Relaxed structures from a DFT study of a Si vacancy near the interface of SiO2 on 4H-SiC(11-20)

They can include metastable forms and reference structures, such as a clean host or a free molecule. Learned potentials proposed many of the starting structures, and made any amorphous part.

A periodic cell (C80H4O57Si105), relaxed in HSE06:
246
Lattice="10.6618 0 0 0 10.0772 0 0.455 0.5969 26.1351" pbc="T T T"
C 8.037 2.087 0.495
Si 2.856 0.15 0.635
Si 7.64 0.151 0.583
C 2.835 2.077 0.597
C 1.105 9.512 0.728
Si 1.019 2.609 0.771
Si 6.292 2.679 0.786
C 0.928 4.512 0.784
Si 4.575 5.13 0.765
Si 9.925 5.347 0.804
C 4.772 7.09 0.758
C 6.255 7.13 0.835
C 10.119 7.191 0.751
C 6.307 4.526 0.861
Si 1.24 7.676 0.894
Si 8.976 2.669 2.102
C 7.103 7.127 2.063
Si 0.05 0.142 2.172
Si 5.616 0.173 2.203
C 0.089 2.033 2.244
Si 3.692 2.655 2.208
Si 9.015 7.791 2.159
C 3.763 9.619 2.188
C 8.914 9.642 2.195
C 5.446 2.061 2.306
C 3.669 4.552 2.264
C 9.005 4.598 2.262
Si 1.9 5.162 2.294
Si 7.23 5.164 2.317
Si 3.77 7.73 2.296
C 2.026 7.032 2.381
Si 2.811 0.157 3.729
C 2.773 2.051 3.741
C 8.118 2.07 3.718
C 9.867 7.1 3.739
C 1.015 9.603 3.725
Si 8.128 0.165 3.759
Si 0.986 2.661 3.78
Si 6.345 2.677 3.802
C 0.998 4.551 3.812
C 6.338 4.581 3.832
Si 4.563 5.198 3.806
Si 9.89 5.199 3.798
C 4.601 7.092 3.817
Si 1.015 7.717 3.8
Si 6.341 7.742 3.762
C 6.359 9.607 3.809
Si 0.133 0.157 5.291
Si 5.454 0.16 5.313
C 0.117 2.049 5.319
C 5.449 2.057 5.328
Si 3.669 2.673 5.294
Si 9.005 2.678 5.282
C 3.67 4.565 5.323
C 9.008 4.569 5.327
Si 1.894 5.196 5.335
Si 7.241 5.207 5.344
C 1.894 7.093 5.337
C 7.25 7.097 5.282
Si 3.674 7.724 5.324
Si 9.018 7.731 5.298
C 3.673 9.61 5.296
C 9.019 9.616 5.305
Si 2.786 0.163 6.837
Si 8.123 0.165 6.838
C 2.783 2.056 6.834
C 8.116 2.059 6.832
C 4.572 7.096 6.844
C 9.902 7.098 6.84
Si 6.349 7.725 6.831
C 1.013 9.61 6.842
C 6.344 9.61 6.85
Si 1.006 2.678 6.856
Si 6.34 2.681 6.859
C 1.012 4.567 6.868
C 6.344 4.573 6.866
Si 4.567 5.201 6.857
Si 9.901 5.202 6.855
Si 1.014 7.722 6.863
C 5.449 2.059 8.395
C 10.778 2.06 8.399
Si 3.671 2.68 8.373
Si 9.004 2.684 8.377
C 3.681 4.569 8.389
C 9.012 4.573 8.386
Si 1.906 5.202 8.399
Si 7.238 5.204 8.394
C 1.911 7.098 8.392
C 7.242 7.098 8.367
Si 3.686 7.721 8.376
Si 9.016 7.725 8.376
C 3.677 9.609 8.375
C 9.007 9.613 8.377
Si 5.454 10.24 8.384
Si 10.782 10.243 8.382
C 2.778 2.054 9.9
C 8.111 2.061 9.917
Si 1.005 2.684 9.944
Si 6.336 2.683 9.935
C 1.021 4.572 9.937
C 6.353 4.573 9.931
Si 4.577 5.2 9.923
Si 9.909 5.205 9.915
C 4.585 7.093 9.897
C 9.915 7.099 9.91
Si 1.024 7.726 9.924
Si 6.359 7.724 9.906
C 1.006 9.617 9.924
C 6.34 9.613 9.919
Si 2.783 10.238 9.912
Si 8.116 10.243 9.912
Si 3.66 2.677 11.429
C 9.028 4.576 11.447
C 7.275 7.101 11.433
Si 3.699 7.71 11.424
Si 9.045 7.732 11.448
C 3.672 9.6 11.449
C 9.001 9.619 11.446
C 5.436 2.064 11.476
C 10.765 2.077 11.504
Si 8.995 2.688 11.454
C 3.69 4.559 11.457
Si 1.924 5.207 11.471
Si 7.251 5.205 11.458
C 1.924 7.101 11.453
Si 5.436 10.249 11.451
Si 10.776 10.255 11.465
C 2.727 2.033 12.907
C 4.646 7.034 12.893
Si 6.379 7.739 12.945
C 8.077 2.045 12.985
Si 6.323 2.685 13.03
C 1.076 4.62 13.042
C 6.373 4.569 13.011
Si 4.592 5.157 13
Si 9.946 5.229 12.959
C 9.951 7.111 12.991
Si 1.07 7.742 13.004
C 0.994 9.618 12.999
C 6.299 9.629 12.981
Si 2.76 10.231 12.982
Si 8.078 10.225 12.977
Si 1.01 2.721 13.054
Si 3.562 2.596 14.428
Si 8.971 2.73 14.43
Si 3.858 7.684 14.391
C 9.031 4.611 14.465
Si 7.281 5.302 14.486
C 2.074 7.209 14.526
C 7.258 7.162 14.493
Si 9.018 7.7 14.513
C 3.71 9.526 14.478
C 8.983 9.556 14.455
Si 10.691 10.216 14.499
C 5.35 2.044 14.559
C 10.715 2.038 14.582
C 3.72 4.498 14.586
Si 1.989 5.328 14.589
Si 5.44 10.224 14.568
H 8.49 9.932 15.359
H 2.87 2.084 15.627
O 4.76 7.274 15.727
O 6.428 5.01 15.847
O 0.956 5.062 15.814
O 9.696 6.922 15.836
O 0.556 9.463 15.849
O 3.054 9.484 15.784
O 6.197 9.473 15.821
O 5.47 2.693 15.855
Si 10.012 5.315 15.898
O 8.45 2.342 15.952
O 0.329 2.437 15.969
Si 4.988 4.28 15.985
Si 6.295 7.83 15.966
Si 1.784 8.413 15.953
Si 9.682 2.812 16.925
O 9.599 4.429 17.201
O 4.379 4.603 17.432
O 6.941 7.517 17.427
O 1.679 7.635 17.355
O 9.684 2.078 18.327
Si 7.182 8.144 18.916
Si 4.572 4.318 19.002
Si 1.743 7.838 18.952
O 8.621 8.898 18.973
O 3.314 8.097 19.232
O 5.874 9.067 19.167
O 4.024 2.86 19.336
O 0.636 8.959 19.339
O 6.133 4.375 19.388
O 3.765 10.481 19.648
Si 9.332 2.145 19.899
O 3.755 5.378 19.879
O 1.419 6.532 19.86
Si 4.428 9.059 19.877
Si 9.846 9.239 19.999
O 7.79 2.507 20.147
O 7.239 7.107 20.147
Si 3.337 1.782 20.285
O 1.747 2.019 20.289
O 9.692 0.692 20.459
O 10.201 3.245 20.693
Si 6.905 3.743 20.664
Si 2.49 5.754 20.802
Si 1.007 3.03 21.307
O 1.77 4.447 21.397
O 7.776 4.909 21.351
O 9.762 8.423 21.384
O 4.61 8.68 21.438
Si 7.209 6.394 21.595
O 3.76 1.809 21.84
O 5.845 3.279 21.768
O 3.056 6.641 22.043
O 5.684 6.38 22.144
Si 4.451 7.392 22.399
Si 5.044 2.248 22.694
O 0.985 2.377 22.794
O 8.097 7.082 22.762
Si 9.031 8.405 22.818
O 5.957 0.982 23.036
O 8.08 9.665 23.099
O 8.227 2.118 23.784
Si 7.314 0.771 23.89
O 4.525 7.891 23.938
O 4.559 2.954 24.049
O 10.145 8.288 23.988
O 10.08 3.883 24.149
Si 0.869 3.181 24.185
O 2.245 4.046 24.366
O 7.585 4.582 24.462
Si 8.668 3.326 24.758
Si 3.65 3.678 25.146
O 6.911 0.599 25.443
Si 4.141 8.368 25.416
Si 10.307 8.951 25.453
O 0.994 9.908 25.517
O 4.027 9.994 25.527
O 0.79 2.434 25.62
O 4.313 5.12 25.564
Si 7.737 5.733 25.597
O 9.335 5.732 25.714
O 9.089 9.926 25.729
H 5.923 2.89 25.778
O 7.303 7.393 25.817
O 2.678 7.747 25.801
H 1.903 5.515 26.049

A periodic cell (C80H4O57Si105, charge -1, net moment 1 μB), relaxed in HSE06:
246
Lattice="10.6618 0 0 0 10.0772 0 0.455 0.5969 26.1351" pbc="T T T"
C 8.031 2.094 0.5
Si 2.849 0.147 0.635
Si 7.6 0.154 0.585
C 2.83 2.073 0.606
C 4.752 7.071 0.729
C 1.095 9.509 0.737
Si 1.018 2.61 0.782
Si 6.291 2.711 0.798
C 0.926 4.51 0.795
Si 4.577 5.167 0.77
Si 9.915 5.339 0.821
C 10.106 7.185 0.763
C 6.278 7.254 0.787
C 6.305 4.547 0.881
Si 1.228 7.669 0.892
Si 8.975 2.669 2.105
C 7.14 7.089 2.081
Si 0.048 0.137 2.18
Si 5.626 0.176 2.191
Si 3.695 2.656 2.212
Si 8.985 7.786 2.17
C 3.769 9.615 2.183
C 8.924 9.641 2.205
C 0.09 2.028 2.253
C 5.447 2.061 2.314
C 3.669 4.541 2.27
C 9.007 4.582 2.281
Si 1.907 5.157 2.297
Si 7.231 5.191 2.331
Si 3.782 7.718 2.265
C 2.027 7.029 2.378
Si 2.819 0.149 3.722
C 2.775 2.042 3.748
C 8.119 2.063 3.727
C 9.876 7.094 3.748
Si 6.364 7.727 3.734
C 1.023 9.596 3.731
Si 8.131 0.16 3.754
Si 0.99 2.656 3.78
Si 6.345 2.675 3.805
C 1.002 4.546 3.819
C 6.34 4.562 3.847
Si 4.571 5.189 3.798
Si 9.892 5.193 3.799
C 4.611 7.085 3.805
Si 1.019 7.709 3.795
C 6.363 9.6 3.807
Si 0.137 0.149 5.287
Si 5.46 0.151 5.304
C 0.119 2.042 5.324
C 5.451 2.046 5.335
Si 3.674 2.666 5.291
Si 9.007 2.673 5.28
C 3.675 4.559 5.328
C 9.012 4.562 5.337
Si 1.9 5.19 5.332
Si 7.242 5.199 5.341
C 1.903 7.086 5.339
C 7.255 7.09 5.286
Si 3.685 7.714 5.307
Si 9.023 7.722 5.294
C 3.679 9.601 5.296
C 9.023 9.609 5.31
Si 8.127 0.157 6.833
C 2.786 2.049 6.838
C 8.119 2.053 6.837
C 4.578 7.089 6.842
C 9.909 7.091 6.846
Si 6.355 7.717 6.823
C 1.018 9.603 6.845
Si 2.792 10.232 6.829
Si 1.009 2.672 6.853
Si 6.342 2.674 6.856
C 1.016 4.561 6.872
C 6.348 4.566 6.874
Si 4.573 5.194 6.852
Si 9.905 5.196 6.853
Si 1.021 7.715 6.857
C 6.349 9.602 6.851
C 5.452 2.052 8.399
C 10.782 2.054 8.403
Si 3.675 2.673 8.369
Si 9.007 2.678 8.374
C 3.685 4.563 8.392
C 9.017 4.566 8.391
Si 1.911 5.196 8.395
Si 7.242 5.198 8.391
C 1.916 7.092 8.394
C 7.247 7.092 8.37
Si 3.692 7.714 8.368
Si 9.021 7.718 8.373
C 3.681 9.603 8.376
C 9.011 9.607 8.38
Si 5.458 10.233 8.378
Si 10.787 10.237 8.377
C 2.781 2.048 9.902
C 8.114 2.056 9.92
Si 1.008 2.679 9.941
Si 6.339 2.678 9.932
C 1.025 4.567 9.94
C 6.356 4.567 9.934
Si 4.581 5.194 9.92
Si 9.913 5.199 9.912
C 4.589 7.088 9.897
C 9.92 7.094 9.913
Si 1.029 7.72 9.92
Si 6.364 7.718 9.902
C 1.01 9.612 9.925
C 6.343 9.607 9.92
Si 2.787 10.233 9.907
Si 8.12 10.237 9.909
Si 3.663 2.672 11.427
C 9.031 4.571 11.449
C 7.279 7.097 11.435
Si 3.703 7.705 11.42
Si 9.05 7.728 11.446
C 3.675 9.595 11.45
C 9.005 9.615 11.447
Si 5.44 10.244 11.447
C 5.439 2.059 11.479
C 10.768 2.073 11.507
Si 8.998 2.683 11.452
C 3.693 4.555 11.459
Si 1.927 5.202 11.468
Si 7.255 5.2 11.456
C 1.928 7.096 11.454
Si 10.779 10.25 11.462
C 2.73 2.029 12.909
C 4.65 7.03 12.893
Si 6.383 7.734 12.943
C 8.079 2.041 12.987
Si 6.325 2.682 13.029
C 1.079 4.616 13.043
C 6.376 4.565 13.013
Si 4.596 5.153 12.998
Si 9.948 5.225 12.957
C 9.955 7.107 12.992
Si 1.074 7.738 13.002
C 0.997 9.615 13
C 6.302 9.625 12.98
Si 2.763 10.226 12.979
Si 8.082 10.221 12.974
Si 1.012 2.717 13.054
Si 3.565 2.593 14.426
Si 8.973 2.728 14.429
Si 3.862 7.681 14.389
C 9.034 4.608 14.465
Si 7.283 5.299 14.485
C 2.078 7.205 14.527
C 7.261 7.16 14.493
Si 9.021 7.697 14.511
C 3.713 9.522 14.476
C 8.986 9.552 14.455
Si 10.694 10.213 14.497
C 5.352 2.042 14.558
C 10.716 2.034 14.585
C 3.723 4.495 14.585
Si 1.992 5.324 14.587
Si 5.442 10.221 14.564
H 8.493 9.927 15.359
H 2.874 2.084 15.627
O 4.764 7.274 15.727
O 6.431 5.007 15.847
O 0.959 5.059 15.814
O 9.7 6.92 15.835
O 0.56 9.462 15.848
O 3.056 9.482 15.783
O 6.199 9.473 15.819
O 5.475 2.689 15.855
Si 10.015 5.313 15.895
O 8.449 2.343 15.952
O 0.325 2.433 15.974
Si 4.991 4.276 15.985
Si 6.299 7.83 15.966
Si 1.786 8.411 15.952
Si 9.677 2.812 16.929
O 9.599 4.43 17.2
O 4.378 4.601 17.428
O 6.946 7.522 17.426
O 1.674 7.634 17.353
O 9.667 2.086 18.333
Si 7.175 8.148 18.919
Si 4.568 4.323 19.002
Si 1.734 7.843 18.952
O 8.613 8.905 18.983
O 3.303 8.114 19.224
O 5.865 9.07 19.157
O 4 2.874 19.335
O 0.624 8.961 19.332
O 6.131 4.369 19.379
O 3.768 10.496 19.636
Si 9.326 2.154 19.91
O 3.756 5.396 19.866
O 1.415 6.533 19.852
Si 4.42 9.069 19.877
Si 9.84 9.244 20.011
O 7.223 7.104 20.138
O 7.784 2.516 20.162
Si 3.33 1.787 20.29
O 1.738 2.012 20.295
O 9.689 0.701 20.458
O 10.202 3.254 20.692
Si 6.892 3.753 20.673
Si 2.49 5.76 20.798
Si 1.006 3.031 21.316
O 1.779 4.445 21.38
O 7.762 4.922 21.35
O 9.77 8.434 21.395
O 4.599 8.69 21.432
Si 7.195 6.408 21.601
O 3.757 1.809 21.839
O 5.813 3.303 21.759
O 3.046 6.654 22.031
O 5.668 6.396 22.137
Si 4.437 7.409 22.41
Si 5.039 2.257 22.699
O 8.087 7.109 22.743
O 0.985 2.385 22.799
Si 9.026 8.425 22.832
O 5.976 1.002 23.002
O 8.094 9.702 23.083
O 8.226 2.155 23.78
Si 7.322 0.804 23.886
O 4.493 7.912 23.934
O 10.133 8.297 24
O 4.55 2.946 24.054
O 10.081 3.892 24.141
Si 0.865 3.19 24.197
O 2.249 4.042 24.367
O 7.579 4.61 24.474
Si 8.661 3.363 24.773
Si 3.652 3.677 25.164
O 6.89 0.641 25.423
Si 4.134 8.37 25.437
Si 10.276 8.95 25.479
O 0.96 9.916 25.536
O 4.002 10.005 25.514
O 0.784 2.442 25.628
O 4.313 5.11 25.574
Si 7.72 5.78 25.615
O 9.331 5.69 25.74
O 7.331 7.404 25.728
O 9.052 9.924 25.735
H 5.918 2.908 25.797
O 2.65 7.756 25.785
H 1.901 5.514 26.059

A periodic cell (C80H4O57Si105, charge -2), relaxed in HSE06:
246
Lattice="10.6618 0 0 0 10.0772 0 0.455 0.5969 26.1351" pbc="T T T"
C 8.149 2.331 0.515
C 2.833 2.082 0.605
Si 2.747 0.167 0.662
Si 1.017 2.615 0.801
Si 6.408 2.686 0.764
C 0.909 4.503 0.801
C 6.306 4.602 0.799
Si 4.607 5.245 0.761
Si 9.881 5.319 0.825
C 4.653 7.198 0.803
C 10.094 7.151 0.813
C 1.009 9.515 0.786
Si 1.176 7.671 0.951
C 6.059 7.962 1.2
Si 8.974 2.688 2.081
C 5.501 1.909 2.228
Si 3.741 2.624 2.185
C 7.109 7.2 2.193
Si 8.986 7.823 2.24
C 3.622 9.598 2.244
Si 10.686 0.144 2.261
C 0.104 2.042 2.28
C 3.69 4.539 2.255
C 8.983 4.633 2.306
Si 1.896 5.135 2.306
Si 7.2 5.266 2.268
Si 3.675 7.711 2.327
C 9.021 9.596 2.344
Si 5.466 9.988 2.252
C 1.965 7.008 2.43
Si 8.135 0.156 3.735
C 8.131 2.061 3.734
Si 2.774 0.159 3.784
C 2.793 2.051 3.754
Si 6.359 2.626 3.757
Si 0.996 2.658 3.792
C 0.997 4.54 3.839
C 6.328 4.549 3.802
Si 4.564 5.183 3.798
Si 9.881 5.202 3.815
C 4.588 7.085 3.835
C 9.869 7.081 3.813
Si 0.984 7.714 3.849
Si 6.359 7.714 3.832
C 1.02 9.601 3.808
C 6.346 9.578 3.843
Si 0.105 0.146 5.322
Si 5.451 0.155 5.327
C 0.117 2.04 5.344
C 5.451 2.048 5.329
Si 3.675 2.669 5.295
Si 9 2.665 5.281
C 3.668 4.559 5.34
Si 1.892 5.189 5.343
Si 7.229 5.175 5.327
Si 3.671 7.713 5.337
Si 9.006 7.727 5.328
C 3.675 9.602 5.334
C 9.002 4.552 5.353
C 1.895 7.084 5.378
C 7.242 7.068 5.355
C 8.989 9.612 5.36
Si 2.778 0.156 6.851
Si 8.114 0.158 6.861
C 2.78 2.051 6.851
C 8.111 2.053 6.857
Si 1.001 2.672 6.863
Si 6.337 2.672 6.853
C 1.006 4.56 6.89
C 6.337 4.56 6.879
Si 4.565 5.193 6.858
Si 9.892 5.195 6.861
C 4.568 7.087 6.873
C 9.899 7.091 6.881
Si 1.008 7.716 6.883
Si 6.345 7.713 6.86
C 1.004 9.604 6.882
C 6.337 9.602 6.879
C 5.443 2.054 8.409
C 10.773 2.056 8.423
Si 3.667 2.675 8.376
Si 8.997 2.68 8.384
C 3.676 4.564 8.406
C 9.008 4.568 8.408
Si 1.901 5.197 8.405
Si 7.234 5.198 8.393
C 1.908 7.093 8.421
C 7.239 7.092 8.404
Si 3.681 7.716 8.387
Si 9.012 7.722 8.395
C 3.67 9.605 8.402
C 9 9.609 8.416
Si 5.447 10.236 8.393
Si 10.774 10.239 8.401
C 2.772 2.053 9.917
C 8.105 2.06 9.938
Si 6.33 2.682 9.937
C 6.348 4.571 9.944
Si 4.574 5.198 9.925
Si 9.905 5.204 9.921
C 4.583 7.092 9.917
C 9.914 7.098 9.937
Si 1.021 7.725 9.937
Si 6.356 7.722 9.92
C 6.335 9.612 9.941
Si 2.777 10.237 9.922
Si 8.111 10.242 9.929
Si 0.999 2.683 9.952
C 1.017 4.571 9.956
C 1.001 9.617 9.952
Si 3.655 2.679 11.434
Si 3.697 7.712 11.431
C 5.43 2.066 11.49
C 10.759 2.079 11.526
Si 8.989 2.69 11.462
C 3.686 4.561 11.468
C 9.025 4.578 11.463
Si 1.92 5.208 11.476
Si 7.249 5.207 11.461
C 1.923 7.102 11.47
C 7.276 7.103 11.453
Si 9.044 7.735 11.46
C 3.668 9.602 11.465
C 8.998 9.621 11.472
Si 5.432 10.251 11.457
Si 10.771 10.257 11.481
C 2.721 2.037 12.92
C 4.649 7.038 12.903
C 8.071 2.05 13.001
Si 6.318 2.691 13.033
C 6.371 4.574 13.022
Si 4.591 5.162 12.999
Si 9.944 5.235 12.964
C 9.952 7.116 13.008
Si 1.071 7.747 13.009
Si 6.381 7.744 12.951
C 0.992 9.623 13.021
C 6.299 9.634 12.992
Si 2.757 10.235 12.986
Si 8.078 10.23 12.991
Si 1.003 2.725 13.067
C 1.073 4.623 13.055
Si 3.559 2.606 14.431
Si 8.966 2.739 14.437
Si 3.863 7.692 14.392
C 9.03 4.62 14.474
Si 7.279 5.313 14.49
C 2.08 7.214 14.526
C 7.259 7.174 14.503
Si 9.019 7.709 14.521
C 3.712 9.534 14.476
C 8.982 9.564 14.476
Si 10.693 10.218 14.519
C 10.709 2.042 14.605
C 5.344 2.055 14.562
C 3.717 4.507 14.584
Si 1.988 5.336 14.59
Si 5.437 10.237 14.564
H 8.49 9.936 15.381
H 2.872 2.105 15.638
O 4.764 7.295 15.735
O 0.956 5.072 15.82
O 9.697 6.934 15.848
O 3.051 9.503 15.779
O 6.194 9.498 15.823
O 5.469 2.707 15.857
O 6.428 5.023 15.852
Si 10.012 5.329 15.9
Si 1.797 8.414 15.947
O 0.557 9.454 15.868
O 0.31 2.447 15.995
O 8.433 2.364 15.96
Si 4.986 4.295 15.975
Si 6.298 7.856 15.967
Si 9.657 2.837 16.939
O 9.592 4.455 17.208
O 1.759 7.602 17.329
O 4.362 4.632 17.409
O 6.959 7.572 17.422
O 9.621 2.122 18.344
Si 1.853 7.869 18.917
Si 7.226 8.192 18.911
Si 4.601 4.308 18.966
O 8.704 8.874 18.974
O 3.431 8.122 19.17
O 0.75 9.026 19.207
O 5.954 9.165 19.186
O 4.035 2.849 19.262
O 6.18 4.326 19.283
O 3.775 10.491 19.686
Si 9.33 2.156 19.932
O 3.815 5.364 19.871
O 1.515 6.591 19.852
Si 4.498 9.094 19.892
Si 9.979 9.255 19.936
O 7.2 7.11 20.087
O 1.757 2.056 20.246
O 7.786 2.488 20.235
Si 3.346 1.816 20.267
O 9.756 0.695 20.407
Si 6.903 3.777 20.632
O 10.213 3.25 20.711
Si 2.555 5.765 20.796
Si 1.034 3.044 21.308
O 1.781 4.475 21.349
O 7.799 4.941 21.26
O 10.077 8.425 21.302
O 4.649 8.691 21.442
Si 7.277 6.434 21.558
O 5.759 3.479 21.708
O 3.76 1.92 21.812
O 3.147 6.623 22.029
O 5.802 6.491 22.226
O 8.343 7.092 22.543
Si 4.498 7.426 22.452
Si 5.065 2.368 22.643
O 6.077 1.13 22.703
Si 9.25 8.412 22.691
O 1.063 2.372 22.773
O 8.274 9.701 22.751
Si 7.311 0.611 23.612
O 10.275 8.321 23.933
O 8.169 1.891 24.039
O 4.401 7.933 23.966
O 4.599 2.952 24.055
O 10.062 3.736 24.089
Si 0.894 3.158 24.19
O 2.274 4.038 24.339
O 7.633 4.452 24.397
O 6.528 9.778 24.715
Si 8.693 3.215 24.875
O 7.301 7.216 25.029
Si 3.672 3.698 25.165
Si 7.743 5.691 25.45
Si 4.04 8.42 25.471
Si 10.236 8.832 25.495
O 3.906 10.056 25.527
O 0.849 2.435 25.626
O 4.305 5.151 25.579
O 9.35 5.766 25.679
Si 7.282 8.722 25.693
O 8.744 9.398 25.663
O 0.719 9.998 25.657
H 6.039 2.836 25.76
O 2.561 7.792 25.796
H 1.882 5.51 26.067

A periodic cell (C80H4O57Si105, charge -3, net moment 1 μB), relaxed in HSE06:
246
Lattice="10.6618 0 0 0 10.0772 0 0.455 0.5969 26.1351" pbc="T T T"
Si 2.787 0.167 0.621
C 2.849 2.104 0.601
C 8.172 2.161 0.559
C 4.383 7.078 0.616
C 6.409 4.721 0.708
Si 4.616 5.317 0.664
C 6.377 9.878 0.688
Si 8.134 0.263 0.767
Si 1.065 2.691 0.815
Si 6.384 2.822 0.766
C 0.981 4.577 0.812
Si 9.946 5.372 0.805
C 10.046 7.232 0.823
C 1.052 9.553 0.789
Si 1.162 7.698 0.918
Si 9.055 2.795 2.146
Si 5.423 0.221 2.192
Si 3.734 2.74 2.183
C 3.732 4.605 2.23
Si 7.277 5.368 2.248
Si 3.773 7.73 2.171
C 3.666 9.661 2.202
Si 0.136 0.217 2.26
C 0.15 2.106 2.299
C 5.488 2.134 2.278
C 9.05 4.665 2.284
Si 1.966 5.233 2.291
Si 9.023 7.801 2.283
C 9.035 9.711 2.274
C 1.995 7.095 2.409
C 7.375 7.149 2.376
Si 2.812 0.214 3.74
C 2.817 2.111 3.75
C 8.151 2.147 3.736
Si 6.413 7.781 3.721
Si 8.127 0.252 3.765
Si 1.041 2.742 3.803
Si 6.372 2.767 3.777
C 1.044 4.619 3.83
C 6.375 4.638 3.789
Si 4.613 5.264 3.751
Si 9.929 5.286 3.798
C 4.63 7.156 3.773
C 9.967 7.178 3.84
Si 1.06 7.77 3.841
C 1.044 9.664 3.803
C 6.358 9.688 3.751
Si 0.141 0.223 5.311
Si 5.48 0.226 5.28
C 0.141 2.116 5.342
C 5.48 2.121 5.327
Si 3.706 2.744 5.279
Si 9.029 2.758 5.283
C 3.71 4.631 5.317
C 9.033 4.642 5.338
Si 1.939 5.264 5.33
Si 7.256 5.29 5.298
Si 3.731 7.775 5.284
Si 9.028 7.786 5.317
C 3.705 9.669 5.303
C 9.023 9.683 5.321
C 1.957 7.155 5.377
C 7.256 7.177 5.356
Si 2.811 0.221 6.823
Si 8.135 0.23 6.836
C 2.807 2.117 6.837
C 8.137 2.125 6.846
Si 6.361 2.749 6.842
Si 4.597 5.265 6.835
Si 9.922 5.27 6.849
Si 6.374 7.785 6.848
Si 1.03 2.744 6.856
C 1.037 4.632 6.879
C 6.37 4.636 6.861
C 4.602 7.158 6.854
C 9.93 7.164 6.876
Si 1.044 7.781 6.865
C 1.032 9.671 6.866
C 6.361 9.677 6.85
Si 5.469 0.225 8.368
Si 10.799 0.225 8.383
C 5.467 2.12 8.397
C 10.796 2.119 8.412
Si 3.69 2.74 8.361
Si 9.021 2.746 8.375
C 3.701 4.629 8.391
C 9.031 4.633 8.397
Si 1.927 5.262 8.394
Si 7.256 5.266 8.379
C 1.932 7.157 8.414
C 7.263 7.159 8.403
Si 3.707 7.777 8.364
Si 9.035 7.783 8.385
C 3.693 9.668 8.383
C 9.023 9.674 8.391
C 2.792 2.11 9.902
C 8.124 2.118 9.928
Si 1.018 2.741 9.941
Si 6.349 2.74 9.925
C 1.036 4.629 9.946
C 6.367 4.628 9.934
Si 4.592 5.256 9.913
Si 9.923 5.261 9.914
C 4.599 7.15 9.905
C 9.932 7.156 9.931
Si 1.04 7.781 9.928
Si 6.374 7.779 9.91
C 1.019 9.673 9.938
C 6.351 9.67 9.922
Si 2.797 10.294 9.906
Si 8.128 10.299 9.91
Si 3.67 2.729 11.422
C 7.286 7.153 11.446
Si 3.709 7.761 11.421
Si 5.446 10.301 11.442
C 5.447 2.116 11.476
C 10.774 2.129 11.511
Si 9.004 2.74 11.456
C 3.7 4.612 11.459
C 9.038 4.628 11.456
Si 1.933 5.259 11.469
Si 7.261 5.257 11.455
C 1.935 7.153 11.467
Si 9.056 7.784 11.453
C 3.681 9.652 11.456
C 9.009 9.672 11.455
Si 10.785 10.307 11.465
C 2.731 2.08 12.903
C 4.651 7.083 12.898
Si 6.385 7.785 12.942
C 8.086 2.094 12.998
Si 6.331 2.733 13.023
C 6.379 4.617 13.015
C 1.081 4.669 13.047
Si 4.599 5.205 12.995
Si 9.948 5.277 12.964
C 9.958 7.16 13.003
Si 1.077 7.79 13.009
C 0.998 9.666 13.005
C 6.304 9.675 12.979
Si 2.763 10.278 12.98
Si 8.085 10.273 12.979
Si 1.014 2.77 13.053
Si 3.569 2.64 14.415
Si 8.978 2.776 14.445
Si 3.855 7.731 14.39
C 5.355 2.084 14.543
C 9.029 4.656 14.476
Si 7.274 5.346 14.494
C 7.26 7.206 14.488
C 2.076 7.253 14.536
Si 9.02 7.743 14.518
C 3.705 9.571 14.484
C 8.987 9.601 14.462
Si 10.698 10.262 14.501
C 10.724 2.086 14.587
C 3.723 4.54 14.579
Si 1.991 5.372 14.588
Si 5.439 10.266 14.557
H 8.496 9.977 15.366
H 2.889 2.126 15.62
O 4.758 7.321 15.723
O 5.485 2.726 15.839
O 0.958 5.104 15.813
O 9.697 6.962 15.84
O 3.055 9.519 15.797
O 6.196 9.519 15.809
O 6.407 5.053 15.852
Si 10.014 5.356 15.905
O 0.562 9.512 15.851
O 8.474 2.382 15.973
O 0.347 2.481 15.972
Si 4.975 4.303 15.985
Si 6.296 7.875 15.951
Si 1.779 8.449 15.977
Si 9.709 2.845 16.953
O 9.612 4.467 17.207
O 4.298 4.544 17.415
O 6.974 7.53 17.368
O 1.62 7.665 17.36
O 9.75 2.112 18.344
Si 4.472 4.086 18.957
Si 1.673 7.645 18.986
Si 7.058 7.939 18.954
O 5.805 8.958 19.137
O 3.72 2.707 19.227
O 6.037 3.883 19.219
O 3.245 7.927 19.25
O 8.523 8.508 19.298
O 0.518 8.607 19.538
O 3.709 10.325 19.606
O 1.449 6.2 19.688
Si 9.345 1.955 19.909
O 3.832 5.175 19.934
O 6.73 6.691 19.897
Si 4.367 8.901 19.874
O 7.778 2.225 20.096
O 9.696 0.484 20.324
Si 3.224 1.593 20.274
O 1.627 1.745 20.343
Si 9.763 8.957 20.305
Si 6.811 3.411 20.563
O 10.141 3.015 20.83
Si 2.483 5.532 20.757
O 7.576 4.659 21.178
O 1.771 4.212 21.331
Si 0.978 2.804 21.381
Si 6.975 6.138 21.417
O 4.564 8.519 21.415
O 5.779 2.963 21.682
O 3.694 1.63 21.809
O 9.725 8.467 21.787
O 2.942 6.506 21.958
O 5.546 6.211 22.19
O 8.102 6.883 22.188
Si 4.325 7.258 22.416
Si 4.956 2.06 22.723
O 1.096 2.204 22.874
O 5.823 0.806 23.16
Si 8.727 8.019 23.196
O 7.813 9.379 23.266
O 4.243 7.84 23.89
O 4.489 2.899 23.998
O 10.038 3.598 24.005
O 8.03 1.862 24.072
O 10.105 8.187 24.113
Si 7.138 10.573 24.075
Si 0.886 3.087 24.22
O 2.222 4.019 24.359
O 7.665 4.414 24.415
O 7.838 7.178 24.551
Si 8.667 3.178 24.793
Si 3.657 3.681 25.139
Si 7.9 5.784 25.312
Si 3.89 8.337 25.407
O 4.368 5.076 25.519
Si 10.254 8.953 25.499
O 3.788 10.008 25.454
O 6.425 10.29 25.544
O 2.323 7.828 25.648
O 0.851 10.031 25.63
O 9.049 10.042 25.613
O 0.785 2.49 25.712
O 9.487 5.534 25.688
H 6.067 2.887 25.768
H 1.955 5.568 26.071
